Relaxed structures from a DFT study of Cu on Zr's site in ZrO2 (P21/c)

They can include metastable forms, forms that only their symmetry keeps from distorting, and reference structures, such as a clean host or a free molecule. Many lattices were held, and may come from another functional. Learned potentials proposed many of the starting structures, and made any amorphous part.

A supercell with the defect (1 Cu, 96 O and 47 Zr atoms, charge +1, net moment 2 μB), relaxed in HSE06:
144
Lattice="-4.2917 -10.4497 -5.2508 4.2917 -10.4497 5.2508 -11.1685 5.2249 5.2802" pbc="T T T"
Zr -3.364 -10.189 -3.687
O -4.949 -9.092 -2.74
O -4.501 -11.796 -2.488
O -4.503 -6.562 -2.491
O -2.636 -14.789 -1.817
O -7.763 -9.54 -1.839
O -2.613 -9.536 -1.823
O -2.626 -4.34 -1.826
Zr -6.061 -10.67 -1.513
Zr -6.062 -5.446 -1.52
Zr -3.823 -13.278 -1.086
Zr -8.971 -8.054 -1.083
Zr -3.815 -8.043 -1.078
O -2.098 -17.461 -0.849
O -7.257 -12.162 -0.785
O -2.11 -12.17 -0.794
O -12.428 -6.936 -0.776
O -7.261 -6.926 -0.775
O -2.1 -6.941 -0.765
O -0.232 -19.638 -0.124
O -5.38 -14.422 -0.105
O -0.225 -14.404 -0.123
O -10.543 -9.174 -0.096
O -5.364 -9.184 -0.11
O -0.231 -9.191 -0.111
O -10.533 -3.955 -0.099
O -5.374 -3.956 -0.127
O -0.236 -3.929 -0.13
O -4.928 -11.726 0.141
O -10.087 -6.494 0.142
O -4.929 -6.496 0.126
O -3.053 -13.952 0.807
O -8.193 -8.742 0.789
O -3.026 -8.737 0.815
O -13.382 -3.496 0.803
O -8.195 -3.522 0.81
O -3.055 -3.497 0.773
Zr -1.341 -18.059 1.111
Zr -6.517 -12.85 1.113
Zr -1.351 -12.851 1.097
Zr -11.658 -7.616 1.111
Zr -6.496 -7.617 1.113
Zr -1.334 -7.595 1.112
Zr -11.654 -2.401 1.117
Zr -6.487 -2.399 1.112
Zr -1.362 -2.437 1.14
Zr 0.871 -10.242 1.425
Zr 0.923 -15.458 1.524
Zr -9.405 -10.216 1.546
Zr -4.239 -10.235 1.536
Zr -4.259 -5.008 1.524
Zr 0.922 -4.983 1.517
Zr -4.261 0.213 1.549
Zr -4.256 -15.443 1.55
Zr -9.407 -5.009 1.556
O -2.54 -16.575 1.819
O -2.495 -11.334 1.845
O -2.54 -6.112 1.831
O -2.531 -0.895 1.821
O -7.694 -11.346 1.854
O -7.71 -6.15 1.888
O -12.858 -6.112 1.859
O -7.678 -0.903 1.852
O -5.807 -14.324 2.525
O -0.653 -14.312 2.506
O -10.974 -9.096 2.534
O -5.788 -9.104 2.513
O -10.977 -3.892 2.528
O -5.818 -3.889 2.509
O -0.668 -3.881 2.512
O -5.819 1.344 2.53
O -0.499 -9.095 2.57
O -0.137 -11.76 2.737
O -5.349 -6.561 2.734
O -5.348 -17.015 2.758
O -5.351 -11.787 2.769
O -10.501 -11.725 2.784
O -10.522 -6.572 2.77
O -0.225 -6.543 2.759
O -10.506 -1.367 2.776
O -5.355 -1.343 2.759
O -8.621 -14.784 3.44
O -3.475 -14.771 3.418
O -3.445 -9.551 3.423
O -8.606 -9.506 3.421
O -3.479 -4.312 3.399
O -8.638 0.9 3.438
O 1.891 -9.773 3.499
O -8.651 -4.33 3.466
Zr -6.928 -15.897 3.74
Zr -12.079 -10.661 3.746
Zr -6.923 -10.682 3.735
Zr -1.759 -10.677 3.745
Zr -12.08 -5.451 3.737
Zr -6.911 -5.429 3.747
Zr -1.791 -5.426 3.73
Zr -12.072 -0.222 3.757
Zr -6.922 -0.221 3.75
Zr -9.833 -13.296 4.117
Zr 0.477 -13.284 4.131
Zr -4.658 -8.05 4.141
Zr -9.852 2.409 4.108
Zr -4.681 -13.286 4.17
Zr -9.839 -8.076 4.183
Zr 0.413 -7.965 4.221
Zr -9.822 -2.815 4.181
Zr -4.678 -2.84 4.181
O 2.247 -12.192 4.39
O -8.124 -12.16 4.471
O -2.957 -12.165 4.471
Cu 3.188 -10.658 4.461
O -8.162 -6.895 4.549
O -2.942 -6.95 4.461
O -8.117 -1.725 4.47
O -6.228 -9.182 5.134
O -6.257 -3.954 5.131
O -1.095 -9.189 5.154
O -5.762 -6.504 5.314
O -10.973 -11.732 5.403
O -5.791 -11.726 5.395
O -0.619 -11.726 5.371
O -10.961 -6.49 5.381
O -0.614 -6.519 5.377
O -10.946 -1.255 5.407
O -5.784 -1.259 5.39
O -11.039 4.031 5.416
O 1.254 -8.765 6.009
O -3.91 -3.526 6.042
O -9.049 -8.758 6.072
O -3.921 -8.737 6.056
O -9.107 1.769 6.074
O -9.116 -3.445 6.162
Zr -7.237 -7.694 6.362
Zr -2.234 -7.614 6.385
Zr -7.336 -2.377 6.39
O -8.472 -6.056 6.664
Zr -5.089 -10.261 6.794
Zr -5.178 -5.03 6.829
O -8.559 -11.371 7.127
O -3.382 -6.109 7.093
O -8.533 -0.848 7.095
O -6.569 -3.754 7.717
O -6.682 -9.191 7.772
O -6.131 -6.687 7.884

A supercell with the defect (1 Cu, 96 O and 47 Zr atoms, charge +1, net moment 4 μB), relaxed in HSE06:
144
Lattice="-4.2917 -10.4497 -5.2508 4.2917 -10.4497 5.2508 -11.1685 5.2249 5.2802" pbc="T T T"
Zr -3.361 -10.158 -3.685
O -4.949 -9.088 -2.729
O -4.503 -11.803 -2.471
O -4.489 -6.548 -2.487
O -2.576 -4.211 -1.856
O -2.616 -14.782 -1.83
O -7.767 -9.564 -1.837
O -2.604 -9.515 -1.817
Zr -6.058 -10.664 -1.506
Zr -6.079 -5.469 -1.519
Zr -3.803 -13.288 -1.07
Zr -8.972 -8.066 -1.086
Zr -3.821 -8.035 -1.075
O -2.091 -17.405 -0.798
O -7.25 -12.166 -0.793
O -2.103 -12.155 -0.781
O -7.261 -6.952 -0.777
O -12.394 -6.947 -0.776
O -2.125 -6.888 -0.771
O -0.18 -19.775 -0.135
O -5.374 -14.412 -0.107
O -0.218 -14.415 -0.12
O -10.539 -9.18 -0.103
O -5.38 -9.184 -0.112
O -0.236 -9.16 -0.127
O -10.531 -3.95 -0.105
O -5.368 -3.957 -0.132
O -0.255 -3.917 -0.135
O -4.929 -11.72 0.144
O -10.077 -6.494 0.146
O -4.94 -6.49 0.148
O -3.036 -3.474 0.747
O -3.04 -13.963 0.805
O -8.204 -8.745 0.8
O -3.053 -8.716 0.807
O -13.352 -3.481 0.832
O -8.191 -3.514 0.801
Zr -1.348 -18.081 1.096
Zr -6.496 -12.844 1.116
Zr -1.339 -12.83 1.1
Zr -11.642 -7.606 1.126
Zr -6.503 -7.617 1.127
Zr -1.34 -7.601 1.104
Zr -11.64 -2.372 1.121
Zr -6.494 -2.388 1.115
Zr -1.334 -2.448 1.196
Zr -4.25 -15.459 1.535
Zr 0.907 -15.45 1.519
Zr -9.402 -10.232 1.545
Zr -4.25 -10.224 1.539
Zr 0.889 -10.202 1.517
Zr -9.398 -4.998 1.543
Zr -4.242 -5.001 1.542
Zr 0.917 -5.007 1.526
Zr -4.247 0.223 1.525
O -2.533 -16.589 1.84
O -2.529 -11.337 1.838
O -2.536 -6.108 1.848
O -7.679 -0.901 1.844
O -2.514 -0.904 1.781
O -7.692 -11.352 1.851
O -12.843 -6.11 1.873
O -7.693 -6.128 1.862
O -5.808 -14.333 2.514
O -0.661 -14.331 2.515
O -10.97 -9.107 2.524
O -5.811 -9.1 2.518
O -0.662 -9.105 2.506
O -10.961 -3.873 2.524
O -5.802 -3.88 2.508
O -0.657 -3.893 2.523
O -5.806 1.342 2.516
O -5.36 -17.016 2.763
O -10.517 -11.811 2.769
O -5.36 -11.792 2.767
O -0.201 -11.8 2.752
O -10.513 -6.563 2.773
O -5.356 -6.553 2.779
O -0.206 -6.568 2.753
O -10.518 -1.328 2.771
O -5.347 -1.342 2.752
O -8.628 -14.762 3.427
O -3.479 -14.784 3.423
O -3.485 -9.553 3.433
O -8.635 -9.546 3.43
O 1.662 -9.55 3.388
O -8.631 -4.319 3.432
O -3.46 -4.305 3.405
O -8.62 0.89 3.43
Zr -6.919 -15.894 3.744
Zr -6.934 -10.682 3.746
Zr -1.776 -10.662 3.733
Zr -1.771 -5.461 3.75
Zr -6.908 -0.223 3.739
Zr -12.068 -10.676 3.752
Zr -12.067 -5.44 3.758
Zr -6.93 -5.445 3.754
Zr -12.075 -0.206 3.756
Zr 0.399 -13.302 4.126
Zr -9.804 2.384 4.13
Zr -9.857 -13.325 4.185
Zr -4.674 -13.285 4.161
Zr -9.824 -8.057 4.175
Zr -4.685 -8.061 4.171
Zr 0.492 -8.07 4.153
Zr -9.83 -2.826 4.165
Zr -4.675 -2.836 4.166
O 2.368 -11.975 4.436
O -8.132 -12.16 4.493
O -2.95 -12.171 4.468
O -8.122 -6.93 4.5
O -2.975 -6.935 4.48
O -8.119 -1.708 4.471
O -6.245 -9.184 5.147
O -1.089 -9.19 5.139
O -6.241 -3.958 5.146
O -10.947 -11.746 5.409
O -5.781 -11.722 5.392
O -0.602 -11.731 5.367
O -10.941 -6.484 5.403
O -5.792 -6.507 5.432
O -0.635 -6.502 5.387
O -5.786 -1.27 5.385
O -10.945 -1.246 5.398
O -10.754 3.819 5.585
O 1.239 -8.732 6.045
O -9.062 -8.729 6.063
O -3.908 -8.739 6.056
O -9.073 -3.497 6.052
O -3.913 -3.521 6.051
O -9.096 1.747 6.066
Zr -7.351 -7.619 6.397
Zr -2.201 -7.616 6.368
Zr -7.363 -2.383 6.357
Zr -5.097 -10.234 6.782
Zr -5.117 -5.008 6.814
O -8.558 -11.329 7.129
O -8.553 -6.102 7.096
O -3.415 -6.136 7.114
O -8.548 -0.879 7.099
O -6.646 -9.096 7.767
O -6.721 -3.88 7.767
O -6.274 -6.522 8.111
Cu -7.814 -5.25 8.699
